Relaxed structures from a DFT study of these cases:
- Al on Zr's site in ZrSi2 (Cmcm)
- Al on Si's site in ZrSi2 (Cmcm)

They can include metastable forms and reference structures, such as a clean host or a free molecule. Learned potentials proposed many of the starting structures, and made any amorphous part.

A periodic cell (AlSi144Zr71), relaxed in r2SCAN:
216
Lattice="-11.0661 0 10.9963 -11.0661 0 -10.9963 0 -14.8708 10.9963" pbc="T T T"
Si -12.909 -0.752 -8.26
Si -9.222 -0.767 -8.245
Si -9.222 -3.713 -6.415
Zr -11.067 -1.574 -6.416
Si -11.066 -8.204 -4.582
Zr -12.91 -5.86 -4.582
Zr -9.223 -5.86 -4.582
Si -11.066 -3.722 -4.583
Si -7.378 -3.722 -4.581
Si -16.599 -0.768 -4.584
Si -12.91 -0.768 -4.584
Si -9.221 -0.767 -4.585
Si -5.535 -0.752 -4.569
Si -9.22 -3.712 -2.75
Si -11.066 -6.668 -2.749
Si -16.599 -3.714 -2.749
Si -12.91 -3.714 -2.749
Si -5.538 -3.718 -2.747
Zr -14.755 -1.575 -2.75
Zr -11.066 -1.575 -2.748
Zr -7.377 -1.577 -2.744
Zr -11.067 -13.291 -0.916
Si -9.226 -11.156 -0.916
Si -12.892 -11.147 -0.916
Si -14.755 -8.197 -0.916
Si -11.065 -8.206 -0.916
Si -7.378 -8.203 -0.916
Zr -16.598 -5.861 -0.916
Zr -12.911 -5.861 -0.916
Zr -9.223 -5.864 -0.916
Zr -5.534 -5.865 -0.916
Si -14.755 -3.723 -0.916
Si -11.065 -3.722 -0.916
Si -7.38 -3.725 -0.916
Si -20.291 -0.771 -0.916
Si -16.599 -0.767 -0.916
Si -12.91 -0.767 -0.916
Si -9.219 -0.771 -0.916
Si -5.505 -0.767 -0.916
Si -1.872 -0.767 -0.916
Si -11.058 -11.151 0.918
Si -14.755 -11.126 0.939
Si -7.376 -11.149 0.917
Zr -12.911 -9.014 0.916
Zr -9.219 -9.009 0.918
Si -14.755 -6.664 0.918
Si -11.066 -6.668 0.917
Si -7.378 -6.668 0.917
Si -20.29 -3.712 0.918
Si -16.599 -3.714 0.917
Si -12.91 -3.714 0.917
Si -9.22 -3.712 0.918
Si -5.538 -3.718 0.915
Zr -18.444 -1.575 0.915
Zr -14.755 -1.575 0.917
Zr -11.066 -1.575 0.915
Zr -7.377 -1.577 0.912
Zr -3.689 -1.594 0.931
Zr -14.755 -13.29 2.739
Zr -11.074 -13.302 2.74
Zr -7.377 -13.297 2.747
Si -9.224 -11.16 2.749
Si -5.534 -11.157 2.749
Si -18.443 -8.204 2.749
Si -14.755 -8.202 2.75
Si -11.066 -8.204 2.749
Si -7.378 -8.203 2.749
Si -3.689 -8.201 2.749
Zr -20.287 -5.86 2.749
Zr -16.599 -5.86 2.75
Zr -12.91 -5.86 2.75
Zr -9.223 -5.86 2.749
Zr -5.535 -5.863 2.75
Zr -1.843 -5.863 2.75
Si -7.378 -3.722 2.748
Si -3.689 -3.723 2.741
Si -5.535 -0.752 2.737
Si -12.906 -11.158 2.754
Si -18.444 -3.722 2.751
Si -14.755 -3.721 2.752
Si -11.066 -3.722 2.751
Si -16.599 -0.768 2.751
Si -12.91 -0.768 2.751
Si -9.221 -0.767 2.752
Si -12.909 -14.106 4.579
Si -9.222 -14.094 4.582
Si -11.065 -11.152 4.579
Si -7.379 -11.152 4.584
Si -14.755 -11.145 4.579
Si -3.689 -11.145 4.584
Zr -16.599 -9.009 4.583
Zr -12.91 -9.009 4.583
Zr -9.222 -9.013 4.582
Zr -5.533 -9.009 4.58
Si -18.444 -6.667 4.581
Si -14.755 -6.665 4.582
Si -11.066 -6.667 4.581
Si -7.378 -6.667 4.582
Si -3.689 -6.665 4.582
Si -16.599 -3.712 4.584
Si -12.911 -3.712 4.584
Si -9.222 -3.713 4.582
Si -5.533 -3.712 4.58
Si -1.845 -3.712 4.58
Zr -18.443 -1.574 4.584
Zr -14.755 -1.571 4.586
Zr -11.067 -1.574 4.584
Zr -7.377 -1.574 4.58
Zr -3.689 -1.571 4.577
Zr -18.443 -13.297 6.416
Zr -14.755 -13.296 6.407
Zr -11.066 -13.297 6.416
Zr -7.369 -13.302 6.424
Zr -3.689 -13.29 6.424
Si -16.6 -11.157 6.414
Si -12.91 -11.157 6.414
Si -9.219 -11.16 6.415
Si -5.537 -11.158 6.41
Si -18.444 -8.203 6.414
Si -14.755 -8.201 6.415
Si -11.066 -8.203 6.414
Si -7.377 -8.204 6.414
Si -3.689 -8.202 6.414
Zr -16.601 -5.863 6.414
Zr -12.909 -5.863 6.414
Zr -9.221 -5.86 6.414
Zr -5.533 -5.86 6.414
Si -14.755 -3.723 6.422
Si -11.065 -3.722 6.416
Si -7.377 -3.722 6.413
Si -3.689 -3.721 6.412
Si -12.909 -0.752 6.427
Si -9.222 -0.767 6.412
Si -16.598 -14.104 8.246
Si -12.911 -14.104 8.246
Si -9.217 -14.106 8.247
Si -22.124 -11.151 8.246
Si -7.386 -11.151 8.246
Si -18.442 -11.149 8.247
Si -14.755 -11.149 8.246
Si -11.067 -11.149 8.247
Si -3.689 -11.126 8.224
Zr -20.285 -9.009 8.245
Zr -16.599 -9.01 8.247
Zr -12.911 -9.01 8.247
Zr -9.225 -9.009 8.245
Zr -5.532 -9.014 8.247
Zr -1.845 -9.014 8.247
Si -18.444 -6.668 8.247
Si -14.755 -6.666 8.247
Si -11.065 -6.668 8.247
Si -7.377 -6.668 8.247
Si -3.689 -6.664 8.246
Si -12.905 -3.718 8.249
Si -9.224 -3.712 8.246
Zr -14.755 -1.594 8.232
Zr -7.378 -1.575 8.248
Si -5.478 -14.091 8.287
Zr -11.066 -1.577 8.252
Zr -18.448 -13.295 10.08
Zr -14.755 -13.296 10.08
Zr -11.061 -13.295 10.08
Zr -7.376 -13.291 10.08
Al -3.689 -12.993 10.08
Si -16.6 -11.158 10.08
Si -12.91 -11.158 10.08
Si -9.217 -11.156 10.08
Si -5.552 -11.147 10.08
Si -14.755 -8.202 10.08
Si -11.066 -8.203 10.08
Si -7.379 -8.206 10.08
Zr -12.909 -5.865 10.08
Zr -9.221 -5.864 10.08
Si -14.755 -3.73 10.08
Si -11.063 -3.725 10.08
Si -7.379 -3.722 10.08
Si -20.292 -14.106 11.913
Si -16.598 -14.104 11.914
Si -12.911 -14.104 11.914
Si -9.217 -14.106 11.913
Si -5.478 -14.091 11.873
Si -1.9 -14.091 11.873
Si -7.386 -11.151 11.914
Si -14.755 -11.149 11.914
Si -11.067 -11.149 11.913
Zr -16.599 -9.01 11.913
Zr -12.911 -9.01 11.913
Zr -9.225 -9.009 11.915
Zr -5.532 -9.014 11.913
Si -14.755 -6.666 11.913
Si -11.065 -6.668 11.913
Si -7.377 -6.668 11.913
Si -12.905 -3.718 11.911
Zr -11.066 -1.577 11.908
Zr -11.066 -13.297 13.744
Zr -7.369 -13.302 13.736
Si -12.91 -11.157 13.745
Si -9.219 -11.16 13.745
Si -5.537 -11.158 13.75
Si -11.066 -8.203 13.746
Si -11.065 -3.722 13.744
Zr -14.755 -13.296 13.753
Si -16.6 -14.106 15.581
Si -12.909 -14.106 15.581
Si -9.222 -14.094 15.578
Si -5.534 -14.106 15.575
Si -11.065 -11.152 15.581
Si -7.379 -11.152 15.576
Zr -12.91 -9.009 15.577
Zr -9.222 -9.013 15.578
Si -11.066 -6.667 15.579
Zr -11.074 -13.302 17.42
Si -12.906 -11.158 17.406
Si -9.224 -11.16 17.411
Si -9.226 -14.106 19.244
Si -12.966 -14.091 19.283

A periodic cell (AlSi143Zr72), relaxed in r2SCAN:
216
Lattice="-11.0661 0 10.9963 -11.0661 0 -10.9963 0 -14.8708 10.9963" pbc="T T T"
Si -12.91 -0.764 -8.239
Si -9.221 -0.776 -8.243
Si -12.91 -3.715 -6.412
Si -9.222 -3.715 -6.413
Zr -11.067 -1.577 -6.412
Si -11.068 -8.211 -4.581
Zr -12.91 -5.865 -4.581
Zr -9.223 -5.862 -4.581
Si -11.066 -3.725 -4.581
Si -16.599 -0.769 -4.58
Si -12.91 -0.767 -4.579
Si -9.222 -0.769 -4.58
Si -5.534 -0.768 -4.586
Si -11.068 -6.677 -2.749
Si -12.91 -3.716 -2.749
Si -9.22 -3.714 -2.749
Si -5.523 -3.706 -2.749
Zr -14.755 -1.577 -2.749
Zr -11.066 -1.577 -2.749
Zr -7.377 -1.574 -2.749
Zr -11.024 -13.294 -0.86
Si -14.753 -8.211 -0.917
Si -11.068 -8.211 -0.917
Si -7.377 -8.202 -0.917
Zr -16.598 -5.862 -0.917
Zr -12.91 -5.865 -0.918
Zr -9.223 -5.862 -0.917
Zr -5.532 -5.859 -0.916
Si -14.754 -3.725 -0.917
Si -11.066 -3.725 -0.917
Si -7.376 -3.722 -0.918
Si -3.685 -3.716 -0.915
Si -20.287 -0.768 -0.912
Si -16.599 -0.769 -0.918
Si -12.91 -0.767 -0.919
Si -9.222 -0.769 -0.918
Si -5.534 -0.768 -0.912
Si -1.844 -0.7 -0.934
Si -14.758 -11.146 0.927
Si -11.063 -11.146 0.927
Si -7.377 -11.147 0.916
Zr -12.91 -9.013 0.919
Zr -9.221 -9.008 0.917
Si -14.754 -6.672 0.915
Si -11.067 -6.672 0.915
Si -7.377 -6.666 0.916
Si -16.599 -3.715 0.915
Si -12.91 -3.715 0.914
Si -9.222 -3.715 0.915
Si -5.53 -3.712 0.916
Si -1.844 -3.712 0.917
Zr -18.442 -1.579 0.917
Zr -14.754 -1.577 0.914
Zr -11.067 -1.577 0.914
Zr -7.378 -1.579 0.917
Zr -3.683 -1.57 0.918
Zr -7.377 -13.293 2.749
Si -18.443 -8.201 2.749
Si -7.377 -8.201 2.749
Si -3.688 -8.203 2.748
Zr -20.288 -5.861 2.75
Zr -16.599 -5.861 2.748
Zr -12.91 -5.861 2.748
Zr -9.222 -5.861 2.748
Zr -5.533 -5.861 2.75
Si -18.443 -3.725 2.749
Si -14.754 -3.722 2.749
Si -11.066 -3.722 2.749
Si -7.377 -3.725 2.749
Si -3.688 -3.722 2.749
Si -16.599 -0.776 2.745
Si -12.91 -0.764 2.741
Si -9.221 -0.776 2.745
Zr -14.757 -13.295 2.761
Zr -11.064 -13.295 2.761
Si -12.91 -11.157 2.756
Si -9.221 -11.155 2.753
Si -14.754 -8.203 2.751
Si -11.066 -8.203 2.751
Zr -1.844 -5.861 2.75
Si -5.533 -0.776 2.753
Si -12.91 -14.102 4.589
Si -9.22 -14.106 4.585
Si -18.443 -11.147 4.582
Si -14.755 -11.146 4.586
Si -11.066 -11.146 4.586
Si -7.378 -11.147 4.582
Zr -16.599 -9.008 4.583
Zr -12.91 -9.008 4.584
Zr -9.222 -9.008 4.583
Zr -5.534 -9.008 4.581
Si -18.443 -6.666 4.582
Si -14.755 -6.665 4.582
Si -11.066 -6.665 4.582
Si -7.378 -6.666 4.582
Si -3.688 -6.672 4.583
Si -16.596 -3.712 4.582
Si -12.91 -3.712 4.581
Si -9.225 -3.712 4.582
Si -5.533 -3.715 4.583
Zr -18.444 -1.579 4.581
Zr -14.749 -1.57 4.58
Zr -11.071 -1.57 4.58
Zr -7.376 -1.579 4.581
Zr -3.688 -1.577 4.584
Zr -18.443 -13.298 6.416
Zr -14.756 -13.295 6.416
Zr -11.065 -13.295 6.416
Zr -7.378 -13.298 6.416
Zr -3.731 -13.294 6.359
Si -16.6 -11.156 6.416
Si -12.91 -11.156 6.417
Si -9.221 -11.156 6.416
Si -5.537 -11.157 6.412
Si -18.443 -8.202 6.415
Si -14.755 -8.199 6.415
Si -11.066 -8.199 6.415
Si -7.377 -8.202 6.415
Si -3.687 -8.211 6.415
Zr -16.598 -5.859 6.414
Zr -12.91 -5.859 6.414
Zr -9.223 -5.859 6.414
Zr -5.532 -5.862 6.415
Si -18.442 -3.722 6.416
Si -14.751 -3.716 6.414
Si -11.07 -3.716 6.414
Si -7.379 -3.722 6.416
Si -3.688 -3.725 6.415
Si -9.221 -0.768 6.41
Si -12.91 -0.7 6.432
Si -16.6 -14.104 8.247
Si -12.91 -14.102 8.247
Si -9.221 -14.104 8.247
Si -5.518 -14.106 8.247
Si -3.69 -11.179 8.247
Si -18.443 -11.149 8.247
Si -14.755 -11.146 8.247
Si -11.066 -11.146 8.247
Si -7.378 -11.149 8.247
Zr -20.287 -9.012 8.247
Zr -16.599 -9.009 8.247
Zr -12.91 -9.008 8.247
Zr -9.222 -9.009 8.247
Zr -5.534 -9.012 8.247
Zr -1.844 -9.038 8.247
Si -18.443 -6.667 8.247
Si -14.755 -6.663 8.247
Si -11.066 -6.663 8.247
Si -7.378 -6.667 8.247
Si -3.687 -6.677 8.247
Si -12.91 -3.708 8.247
Si -9.231 -3.706 8.247
Si -5.535 -3.714 8.247
Zr -14.757 -1.569 8.247
Zr -11.064 -1.569 8.247
Zr -7.378 -1.574 8.247
Zr -18.443 -13.298 10.079
Zr -14.756 -13.295 10.079
Zr -11.065 -13.295 10.079
Zr -7.378 -13.298 10.079
Zr -3.731 -13.294 10.136
Si -20.283 -11.157 10.083
Si -16.6 -11.156 10.079
Si -12.91 -11.156 10.078
Si -9.221 -11.156 10.079
Si -5.537 -11.157 10.083
Si -1.844 -11.182 10.086
Si -14.755 -8.199 10.079
Si -11.066 -8.199 10.079
Si -7.377 -8.202 10.08
Zr -12.91 -5.859 10.08
Zr -9.223 -5.859 10.08
Si -11.07 -3.716 10.081
Si -7.379 -3.722 10.078
Si -20.275 -14.109 11.927
Si -16.601 -14.106 11.91
Si -12.91 -14.102 11.906
Si -9.22 -14.106 11.91
Si -5.546 -14.109 11.927
Si -1.844 -14.101 11.927
Si -14.755 -11.146 11.909
Si -11.066 -11.146 11.909
Si -7.378 -11.147 11.913
Zr -16.599 -9.008 11.911
Zr -12.91 -9.008 11.91
Zr -9.222 -9.008 11.911
Zr -5.534 -9.008 11.914
Si -14.755 -6.665 11.913
Si -11.066 -6.665 11.913
Si -7.378 -6.666 11.912
Si -9.225 -3.712 11.913
Zr -11.071 -1.57 11.915
Zr -14.757 -13.295 13.733
Zr -11.064 -13.295 13.733
Zr -7.377 -13.293 13.745
Si -16.6 -11.155 13.742
Si -12.91 -11.157 13.739
Si -9.221 -11.155 13.742
Si -5.534 -11.155 13.749
Si -11.066 -8.203 13.744
Si -11.066 -3.722 13.745
Si -16.612 -14.109 15.564
Si -12.91 -14.101 15.564
Si -9.209 -14.109 15.564
Si -5.535 -14.106 15.581
Si -14.758 -11.146 15.567
Si -11.063 -11.146 15.567
Zr -12.91 -9.013 15.575
Zr -9.221 -9.008 15.577
Si -11.067 -6.672 15.579
Zr -11.024 -13.294 17.355
Si -12.91 -11.182 17.405
Si -9.217 -11.157 17.408
Si -9.237 -14.106 19.244
Al -12.91 -13.902 19.244
Si -11.065 -11.179 19.244

A periodic cell (AlSi143Zr72), relaxed in r2SCAN:
216
Lattice="-11.0661 0 10.9963 -11.0661 0 -10.9963 0 -14.8708 10.9963" pbc="T T T"
Si -12.91 -0.748 -8.258
Si -9.22 -0.772 -8.246
Si -12.91 -3.714 -6.414
Si -9.222 -3.713 -6.414
Zr -11.069 -1.576 -6.416
Si -11.057 -8.198 -4.591
Zr -12.91 -5.867 -4.577
Zr -9.222 -5.86 -4.58
Si -11.067 -3.724 -4.582
Si -16.597 -0.77 -4.582
Si -12.91 -0.769 -4.581
Si -9.223 -0.77 -4.582
Si -5.535 -0.772 -4.583
Si -11.063 -6.682 -2.741
Si -16.598 -3.715 -2.748
Si -12.91 -3.718 -2.748
Si -9.223 -3.715 -2.748
Si -5.531 -3.711 -2.749
Zr -14.754 -1.577 -2.749
Zr -11.067 -1.577 -2.749
Zr -7.38 -1.577 -2.75
Zr -11.024 -13.325 -0.916
Si -14.734 -8.249 -0.916
Si -11.086 -8.249 -0.916
Si -7.374 -8.201 -0.916
Zr -16.601 -5.862 -0.916
Zr -12.91 -5.868 -0.916
Zr -9.22 -5.862 -0.916
Zr -5.531 -5.859 -0.916
Si -14.754 -3.725 -0.916
Si -11.067 -3.725 -0.916
Si -7.378 -3.723 -0.916
Si -3.688 -3.718 -0.916
Si -20.287 -0.763 -0.916
Si -16.598 -0.769 -0.916
Si -12.91 -0.769 -0.916
Si -9.223 -0.769 -0.916
Si -5.534 -0.763 -0.916
Si -1.844 -0.749 -0.916
Si -11.052 -11.147 0.928
Si -7.373 -11.148 0.917
Zr -9.215 -9.006 0.918
Si -14.758 -6.682 0.908
Si -11.063 -6.682 0.908
Si -7.376 -6.665 0.916
Si -20.29 -3.711 0.916
Si -16.598 -3.715 0.915
Si -12.91 -3.718 0.915
Si -9.223 -3.715 0.915
Si -5.531 -3.711 0.916
Si -1.844 -3.71 0.917
Zr -18.441 -1.577 0.917
Zr -14.754 -1.577 0.916
Zr -11.067 -1.577 0.916
Zr -7.38 -1.577 0.917
Zr -3.688 -1.572 0.916
Zr -12.91 -8.98 0.962
Si -9.224 -11.157 2.746
Si -18.445 -8.2 2.749
Si -7.376 -8.2 2.749
Si -3.689 -8.201 2.748
Zr -20.289 -5.859 2.749
Zr -16.599 -5.86 2.748
Zr -12.91 -5.867 2.745
Zr -9.222 -5.86 2.748
Zr -5.532 -5.859 2.749
Zr -1.844 -5.859 2.748
Si -18.443 -3.723 2.749
Si -14.754 -3.724 2.749
Si -11.067 -3.724 2.749
Si -7.377 -3.723 2.749
Si -3.688 -3.719 2.747
Si -16.597 -0.77 2.749
Si -12.91 -0.769 2.748
Si -9.223 -0.77 2.749
Zr -14.759 -13.298 2.755
Zr -11.062 -13.298 2.755
Zr -7.375 -13.296 2.751
Si -12.91 -11.157 2.755
Si -14.764 -8.198 2.759
Si -11.057 -8.198 2.759
Si -5.535 -0.772 2.751
Si -12.91 -14.103 4.583
Si -9.222 -14.106 4.582
Si -18.443 -11.148 4.582
Si -14.755 -11.149 4.586
Si -11.065 -11.149 4.586
Si -7.377 -11.148 4.582
Si -3.689 -11.149 4.577
Zr -16.601 -9.009 4.584
Zr -12.91 -9.011 4.588
Zr -9.219 -9.009 4.584
Zr -5.535 -9.009 4.579
Si -18.443 -6.664 4.582
Si -14.756 -6.662 4.584
Si -11.065 -6.662 4.584
Si -7.377 -6.664 4.582
Si -3.69 -6.662 4.579
Si -16.599 -3.713 4.582
Si -12.91 -3.714 4.582
Si -9.222 -3.713 4.582
Si -5.532 -3.713 4.582
Zr -18.443 -1.577 4.582
Zr -14.752 -1.576 4.583
Zr -11.069 -1.576 4.583
Zr -7.377 -1.577 4.582
Zr -3.686 -1.576 4.58
Zr -18.441 -13.296 6.412
Zr -14.755 -13.296 6.416
Zr -11.066 -13.296 6.416
Zr -7.38 -13.296 6.412
Zr -3.693 -13.298 6.408
Si -16.598 -11.157 6.415
Si -12.91 -11.158 6.418
Si -9.222 -11.157 6.415
Si -5.531 -11.157 6.417
Si -18.442 -8.2 6.414
Si -14.755 -8.201 6.415
Si -11.066 -8.201 6.415
Si -7.379 -8.2 6.414
Si -3.698 -8.198 6.405
Zr -16.598 -5.859 6.415
Zr -12.91 -5.859 6.416
Zr -9.223 -5.859 6.415
Zr -5.533 -5.86 6.416
Si -18.443 -3.723 6.415
Si -14.754 -3.719 6.416
Si -11.067 -3.719 6.416
Si -7.377 -3.723 6.415
Si -3.687 -3.724 6.414
Si -9.22 -0.772 6.413
Si -12.91 -0.748 6.425
Si -16.597 -14.105 8.247
Si -12.91 -14.105 8.248
Si -9.224 -14.105 8.247
Si -5.544 -14.107 8.239
Si -22.118 -11.147 8.236
Si -18.439 -11.148 8.247
Si -14.753 -11.148 8.249
Si -11.067 -11.148 8.249
Si -7.382 -11.148 8.247
Si -3.703 -11.147 8.236
Zr -20.281 -9.006 8.246
Zr -16.597 -9.009 8.247
Zr -12.91 -9.009 8.248
Zr -9.224 -9.009 8.247
Zr -5.54 -9.006 8.246
Zr -1.844 -8.98 8.202
Si -18.442 -6.665 8.247
Si -14.754 -6.666 8.248
Si -11.067 -6.666 8.248
Si -7.379 -6.665 8.247
Si -12.91 -3.71 8.247
Si -9.224 -3.711 8.247
Zr -14.754 -1.572 8.248
Zr -11.067 -1.572 8.248
Zr -7.375 -1.577 8.247
Si -3.692 -6.682 8.255
Zr -18.437 -13.295 10.08
Zr -14.754 -13.297 10.08
Zr -11.067 -13.297 10.08
Zr -7.383 -13.295 10.08
Zr -3.731 -13.325 10.08
Si -20.283 -11.157 10.08
Si -16.596 -11.157 10.08
Si -12.91 -11.157 10.08
Si -9.225 -11.157 10.08
Si -5.538 -11.157 10.08
Al -1.844 -11.155 10.08
Si -14.754 -8.201 10.08
Si -11.067 -8.201 10.08
Si -7.38 -8.201 10.08
Zr -12.91 -5.858 10.08
Zr -9.224 -5.859 10.08
Si -11.066 -3.718 10.08
Si -7.376 -3.723 10.08
Si -20.276 -14.107 11.921
Si -16.597 -14.105 11.913
Si -12.91 -14.105 11.912
Si -9.224 -14.105 11.913
Si -5.544 -14.107 11.921
Si -1.844 -14.054 11.896
Si -14.753 -11.148 11.911
Si -11.067 -11.148 11.911
Si -7.382 -11.148 11.913
Si -3.703 -11.147 11.924
Zr -16.597 -9.009 11.913
Zr -12.91 -9.009 11.912
Zr -9.224 -9.009 11.913
Zr -5.54 -9.006 11.914
Si -14.754 -6.666 11.912
Si -11.067 -6.666 11.912
Si -7.379 -6.665 11.913
Zr -11.067 -1.572 11.912
Zr -14.755 -13.296 13.744
Zr -11.066 -13.296 13.744
Zr -7.38 -13.296 13.747
Si -16.598 -11.157 13.745
Si -12.91 -11.158 13.742
Si -9.222 -11.157 13.745
Si -5.531 -11.157 13.743
Si -11.066 -8.201 13.745
Si -11.067 -3.719 13.744
Si -16.599 -14.106 15.578
Si -12.91 -14.103 15.577
Si -9.222 -14.106 15.578
Si -5.533 -14.106 15.579
Si -11.065 -11.149 15.574
Zr -12.91 -9.011 15.572
Zr -9.219 -9.009 15.575
Si -11.065 -6.662 15.576
Zr -11.062 -13.298 17.405
Si -12.91 -11.157 17.405
Si -9.224 -11.157 17.414
Si -9.21 -14.107 19.236
Si -12.91 -14.054 19.26
